Relaxed crystal structures

ScMg2Al (P4/mmm), relaxed in r2SCAN:
{"group": "P4/mmm", "cell": {"a": 4.247, "c": 4.555}, "sites": [["Sc", "1a", 0, 0, 0], ["Mg", "2e", 0, 0.5, 0.5], ["Al", "1c", 0.5, 0.5, 0]]}

Li2AlSn (P4/mmm), relaxed in r2SCAN:
{"group": "P4/mmm", "cell": {"a": 4.093, "c": 4.339}, "sites": [["Sn", "1a", 0, 0, 0], ["Li", "2e", 0, 0.5, 0.5], ["Al", "1c", 0.5, 0.5, 0]]}

LiCuAl2 (P4/mmm), relaxed in r2SCAN:
{"group": "P4/mmm", "cell": {"a": 4.01, "c": 3.404}, "sites": [["Cu", "1a", 0, 0, 0], ["Al", "2e", 0, 0.5, 0.5], ["Li", "1c", 0.5, 0.5, 0]]}

Li2HgAl (P4/mmm), relaxed in r2SCAN:
{"group": "P4/mmm", "cell": {"a": 4.396, "c": 3.374}, "sites": [["Hg", "1a", 0, 0, 0], ["Li", "2e", 0, 0.5, 0.5], ["Al", "1c", 0.5, 0.5, 0]]}

Li2HgAl (P4/mmm), relaxed in PBEsol:
{"group": "P4/mmm", "cell": {"a": 4.355, "c": 3.368}, "sites": [["Hg", "1a", 0, 0, 0], ["Li", "2e", 0, 0.5, 0.5], ["Al", "1c", 0.5, 0.5, 0]]}

Mg2HgAl (P4/mmm), relaxed in r2SCAN:
{"group": "P4/mmm", "cell": {"a": 4.837, "c": 3.395}, "sites": [["Hg", "1a", 0, 0, 0], ["Mg", "2e", 0, 0.5, 0.5], ["Al", "1c", 0.5, 0.5, 0]]}

Ca2HgAl (P4/mmm), relaxed in r2SCAN:
{"group": "P4/mmm", "cell": {"a": 5.344, "c": 3.678}, "sites": [["Hg", "1a", 0, 0, 0], ["Ca", "2e", 0, 0.5, 0.5], ["Al", "1c", 0.5, 0.5, 0]]}

NiCuAl2 (P4/mmm), relaxed in r2SCAN:
{"group": "P4/mmm", "cell": {"a": 4.098, "c": 2.918}, "sites": [["Cu", "1a", 0, 0, 0], ["Al", "2e", 0, 0.5, 0.5], ["Ni", "1c", 0.5, 0.5, 0]]}
